Relaxed structures: P-3m1 NiTe2(0001) on Cccm SrGa2Te4(110)

6 cells of NiTe2(0001) on 1 of SrGa2Te4(110), with [1-100] along [1-10]; the film is strained by +1.5% and +1.1% in the plane and −1.7% along its normal. The learned potential PET-MAD placed the film on the substrate, for up to three pairs of terminations. DFT then relaxed up to 6 Å on each side of the interface, with the rest of the substrate held and the rest of the film rigid, and the same atoms of each slab alone.

The interface (16 Ga, 18 Ni, 8 Sr and 68 Te atoms), relaxed in r2SCAN+rVV10:
110
Lattice="6.7384 0 0 0 11.715 0 0 0 51.2" pbc="T T F"
Te 1.869 1.931 6.603
Te 3.309 6.073 7.53
Ga 0.718 0.594 8.276
Ga 1.041 5.938 8.47
Te 4.955 0.034 8.704
Sr 3.343 3.017 9.386
Te 6.688 3.875 9.577
Te 6.698 7.962 9.661
Sr 3.357 8.728 9.734
Te 1.812 0.013 10.59
Ga 5.89 5.867 11.138
Ga 5.971 11.713 11.165
Te 3.276 5.843 11.476
Te 5.017 2.04 12.537
Te 5.017 9.675 12.537
Te 6.737 5.857 13.615
Ga 4.105 0 13.943
Ga 4.097 5.857 13.957
Te 1.543 0 14.504
Sr 6.709 2.929 15.451
Te 3.339 3.817 15.451
Te 3.339 7.897 15.451
Sr 6.709 8.786 15.451
Te 5.136 0 16.397
Ga 2.582 5.857 16.945
Ga 2.574 0 16.958
Te 6.68 5.857 17.286
Te 1.662 2.04 18.364
Te 1.662 9.675 18.364
Te 3.383 5.857 19.442
Ga 0.751 0 19.77
Ga 0.743 5.857 19.784
Te 4.927 0 20.331
Sr 3.354 2.929 21.278
Te 6.723 3.817 21.278
Te 6.723 7.897 21.278
Sr 3.354 8.786 21.278
Te 1.781 0 22.224
Ga 5.958 0 22.785
Ga 5.966 5.857 22.772
Te 3.326 5.857 23.113
Te 5.046 2.04 24.191
Te 5.046 9.675 24.191
Te 0.085 5.741 25.214
Ga 4.177 0.022 25.646
Ga 4.166 5.787 25.637
Te 1.646 0.113 26.302
Sr 0.101 8.667 26.748
Sr 0.01 2.943 27.064
Te 3.439 3.767 27.216
Te 3.506 7.827 27.17
Te 5.266 11.654 28.056
Ga 2.733 0.074 28.83
Ga 2.746 5.819 28.756
Te 0.136 5.883 28.806
Te 1.437 9.583 29.489
Te 3.157 1.339 31.328
Te 3.297 5.397 31.399
Te 6.559 3.344 31.477
Te 6.656 7.315 31.637
Te 3.376 9.218 31.706
Te 6.646 11.167 31.663
Ni 2.08 3.365 32.668
Ni 5.497 1.463 32.84
Ni 5.533 5.331 32.786
Ni 2.182 7.26 32.852
Ni 2.175 11.202 32.887
Ni 5.613 9.264 33.032
Te 4.306 3.402 34.042
Te 1.002 1.478 34.078
Te 1.032 5.285 34.074
Te 4.467 7.274 34.139
Te 1.13 9.215 34.21
Te 4.434 11.272 34.16
Te 3.291 1.434 36.816
Te 6.66 3.386 36.816
Te 3.291 5.339 36.816
Te 6.66 7.291 36.816
Te 3.291 9.244 36.816
Te 6.66 11.196 36.816
Ni 5.537 1.434 38.095
Ni 2.167 3.386 38.095
Ni 5.537 5.339 38.095
Ni 2.167 7.291 38.095
Ni 5.537 9.244 38.095
Ni 2.167 11.196 38.095
Te 1.044 1.434 39.375
Te 4.414 3.386 39.375
Te 1.044 5.339 39.375
Te 4.414 7.291 39.375
Te 1.044 9.244 39.375
Te 4.414 11.196 39.375
Te 3.302 1.43 42.069
Te 6.671 3.382 42.069
Te 3.302 5.335 42.069
Te 6.671 7.287 42.069
Te 3.302 9.24 42.069
Te 6.671 11.192 42.069
Ni 5.55 1.429 43.326
Ni 2.18 3.381 43.326
Ni 5.55 5.334 43.326
Ni 2.18 7.286 43.326
Ni 5.55 9.239 43.326
Ni 2.18 11.191 43.326
Te 1.06 1.43 44.626
Te 4.429 3.383 44.626
Te 1.06 5.335 44.626
Te 4.429 7.288 44.626
Te 1.06 9.24 44.626
Te 4.429 11.193 44.626

The strained slab of P-3m1 NiTe2(0001) alone (18 Ni and 36 Te atoms), relaxed in r2SCAN+rVV10:
54
Lattice="6.7384 0 0 0 11.715 0 0 0 26.88" pbc="T T F"
Te 3.284 1.425 6.908
Te 6.653 3.378 6.908
Te 3.284 5.33 6.908
Te 6.653 7.283 6.908
Te 3.284 9.236 6.908
Te 6.653 11.188 6.908
Ni 5.532 1.424 8.208
Ni 2.163 3.376 8.208
Ni 5.532 5.329 8.208
Ni 2.163 7.281 8.208
Ni 5.532 9.234 8.208
Ni 2.163 11.186 8.208
Te 1.041 1.425 9.466
Te 4.41 3.377 9.466
Te 1.041 5.33 9.466
Te 4.41 7.282 9.466
Te 1.041 9.235 9.466
Te 4.41 11.187 9.466
Te 3.301 1.431 12.162
Te 6.67 3.383 12.162
Te 3.301 5.336 12.162
Te 6.67 7.288 12.162
Te 3.301 9.241 12.162
Te 6.67 11.193 12.162
Ni 5.547 1.431 13.442
Ni 2.178 3.383 13.442
Ni 5.547 5.336 13.442
Ni 2.178 7.288 13.442
Ni 5.547 9.241 13.442
Ni 2.178 11.193 13.442
Te 1.055 1.431 14.721
Te 4.424 3.383 14.721
Te 1.055 5.336 14.721
Te 4.424 7.288 14.721
Te 1.055 9.241 14.721
Te 4.424 11.193 14.721
Te 3.313 1.427 17.415
Te 6.682 3.379 17.415
Te 3.313 5.332 17.415
Te 6.682 7.284 17.415
Te 3.313 9.237 17.415
Te 6.682 11.189 17.415
Ni 5.56 1.426 18.672
Ni 2.191 3.378 18.672
Ni 5.56 5.331 18.672
Ni 2.191 7.283 18.672
Ni 5.56 9.236 18.672
Ni 2.191 11.188 18.672
Te 1.07 1.427 19.972
Te 4.44 3.38 19.972
Te 1.07 5.332 19.972
Te 4.44 7.285 19.972
Te 1.07 9.237 19.972
Te 4.44 11.19 19.972

The interface (16 Ga, 18 Ni, 8 Sr and 68 Te atoms), relaxed in r2SCAN+rVV10:
110
Lattice="6.7384 0 0 0 11.715 0 0 0 53.76" pbc="T T F"
Te 3.03 3.853 7.321
Te 5.163 11.539 8.2
Sr 6.186 2.881 8.28
Ga 2.303 5.272 9.204
Te 6.57 5.973 9.457
Ga 3.248 11.635 9.736
Te 1.776 9.649 10.516
Te 1.751 1.942 10.573
Te 3.333 5.798 11.535
Ga 0.673 5.866 11.944
Ga 0.767 11.607 11.92
Te 4.946 11.703 12.478
Sr 3.324 2.929 13.446
Te 6.694 3.817 13.446
Te 6.694 7.897 13.446
Sr 3.324 8.786 13.446
Te 1.751 0 14.393
Ga 5.936 5.857 14.94
Ga 5.928 0 14.953
Te 3.296 5.857 15.281
Te 5.017 2.04 16.359
Te 5.017 9.675 16.359
Te 6.737 5.857 17.437
Ga 4.105 0 17.765
Ga 4.097 5.857 17.779
Te 1.543 0 18.326
Sr 6.709 2.929 19.273
Te 3.339 3.817 19.273
Te 3.339 7.897 19.273
Sr 6.709 8.786 19.273
Te 5.136 0 20.22
Ga 2.574 0 20.78
Ga 2.582 5.857 20.767
Te 6.68 5.857 21.109
Te 1.662 2.04 22.186
Te 1.662 9.675 22.186
Te 3.383 5.857 23.264
Ga 0.751 0 23.592
Ga 0.743 5.857 23.606
Te 4.927 0 24.153
Sr 3.354 2.929 25.1
Te 6.723 3.817 25.1
Te 6.723 7.897 25.1
Sr 3.354 8.786 25.1
Te 1.715 0.023 26.078
Ga 5.891 0.121 26.642
Ga 6.019 5.851 26.635
Te 3.325 5.859 26.878
Te 4.892 9.779 27.953
Te 4.89 2.078 28.057
Ga 3.383 0.088 28.755
Te 6.729 5.792 29.182
Ga 4.229 6.316 29.242
Te 1.385 0.228 30.217
Sr 6.692 8.977 30.62
Te 3.178 7.955 30.8
Te 5.37 3.548 33.322
Te 5.409 11.311 33.318
Te 1.981 1.605 33.383
Te 1.977 5.508 33.378
Te 5.443 7.45 33.411
Te 1.97 9.445 33.491
Ni 4.253 1.593 34.622
Ni 4.245 5.487 34.639
Ni 0.852 3.561 34.672
Ni 0.909 7.451 34.749
Ni 4.269 9.402 34.684
Ni 0.869 11.393 34.719
Te 3.109 3.535 35.854
Te 6.473 1.624 35.963
Te 6.49 5.496 35.96
Te 3.158 7.432 36.011
Te 6.509 9.417 35.982
Te 3.142 11.39 35.959
Te 1.999 1.605 38.641
Te 5.369 3.558 38.641
Te 1.999 5.511 38.641
Te 5.369 7.463 38.641
Te 1.999 9.415 38.641
Te 5.369 11.368 38.641
Ni 4.245 1.605 39.921
Ni 0.876 3.558 39.921
Ni 4.245 5.511 39.921
Ni 0.876 7.463 39.921
Ni 4.245 9.415 39.921
Ni 0.876 11.368 39.921
Te 6.492 1.605 41.2
Te 3.122 3.558 41.2
Te 6.492 5.511 41.2
Te 3.122 7.463 41.2
Te 6.492 9.415 41.2
Te 3.122 11.368 41.2
Te 2.011 1.601 43.894
Te 5.38 3.554 43.894
Te 2.011 5.506 43.894
Te 5.38 7.459 43.894
Te 2.011 9.411 43.894
Te 5.38 11.364 43.894
Ni 4.259 1.601 45.151
Ni 0.889 3.553 45.151
Ni 4.259 5.506 45.151
Ni 0.889 7.458 45.151
Ni 4.259 9.411 45.151
Ni 0.889 11.363 45.151
Te 6.507 1.602 46.451
Te 3.138 3.554 46.451
Te 6.507 5.507 46.451
Te 3.138 7.459 46.451
Te 6.507 9.412 46.451
Te 3.138 11.364 46.451
